Relaxed structures: Fm-3m Pt(111) on Fm-3m Co(111)

3 cells of Pt(111) on 4 of Co(111), with [11-2] along [10-1]; the film is strained by +2.8% and +2.8% in the plane and −3.3% along its normal. The learned potential PET-MAD placed the film on the substrate, for up to three pairs of terminations. DFT then relaxed up to 6 Å on each side of the interface, with the rest of the substrate held and the rest of the film rigid, and the same atoms of each slab alone.

The interface (Co24Pt18), relaxed in r2SCAN+rVV10:
42
Lattice="4.953 0 0 -2.4765 4.2894 0 0 0 38.4" pbc="T T F"
Co 1.238 0.715 7.552
Co 3.715 0.715 7.552
Co 0 2.86 7.552
Co 2.477 2.86 7.552
Co 0 1.43 9.574
Co 2.477 1.43 9.574
Co -1.238 3.575 9.574
Co 1.238 3.575 9.574
Co 0 0 11.596
Co 2.477 0 11.596
Co -1.238 2.145 11.596
Co 1.238 2.145 11.596
Co 1.237 0.715 13.617
Co 3.717 0.717 13.618
Co -0.001 2.857 13.618
Co 2.475 2.86 13.601
Co 2.475 1.446 15.625
Co -1.254 3.567 15.625
Co 1.25 3.569 15.626
Co 0 1.431 15.664
Co 2.471 0 17.499
Co 0.007 0 17.695
Co 3.701 2.138 17.689
Co 1.235 2.161 17.693
Pt -0.002 1.442 19.837
Pt 2.48 2.869 19.83
Pt 2.48 0.012 19.892
Pt 4.14 0.015 22.096
Pt 1.651 1.454 22.095
Pt -0.827 2.871 22.095
Pt 0.823 0.006 24.298
Pt 3.3 1.437 24.296
Pt 0.823 2.865 24.298
Pt 2.475 0.009 26.477
Pt -0.001 1.439 26.477
Pt 2.475 2.868 26.477
Pt 4.127 0.011 28.649
Pt 1.651 1.441 28.649
Pt -0.826 2.87 28.649
Pt 0.826 0.014 30.858
Pt 3.302 1.444 30.858
Pt 0.826 2.873 30.858

The strained slab of Fm-3m Pt(111) alone (Pt18), relaxed in r2SCAN+rVV10:
18
Lattice="4.953 0 0 -2.4765 4.2894 0 0 0 24" pbc="T T F"
Pt -0.011 1.42 6.562
Pt 2.465 2.849 6.562
Pt -0.011 4.279 6.562
Pt 1.642 1.424 8.771
Pt -0.834 2.854 8.771
Pt 1.642 4.284 8.771
Pt 0.823 0.006 10.932
Pt 3.3 1.436 10.932
Pt 0.823 2.866 10.932
Pt 2.475 0.008 13.088
Pt -0.001 1.438 13.088
Pt 2.475 2.867 13.088
Pt 4.127 0.01 15.26
Pt 1.651 1.44 15.26
Pt -0.826 2.869 15.26
Pt 0.826 0.013 17.469
Pt 3.302 1.443 17.469
Pt 0.825 2.872 17.469
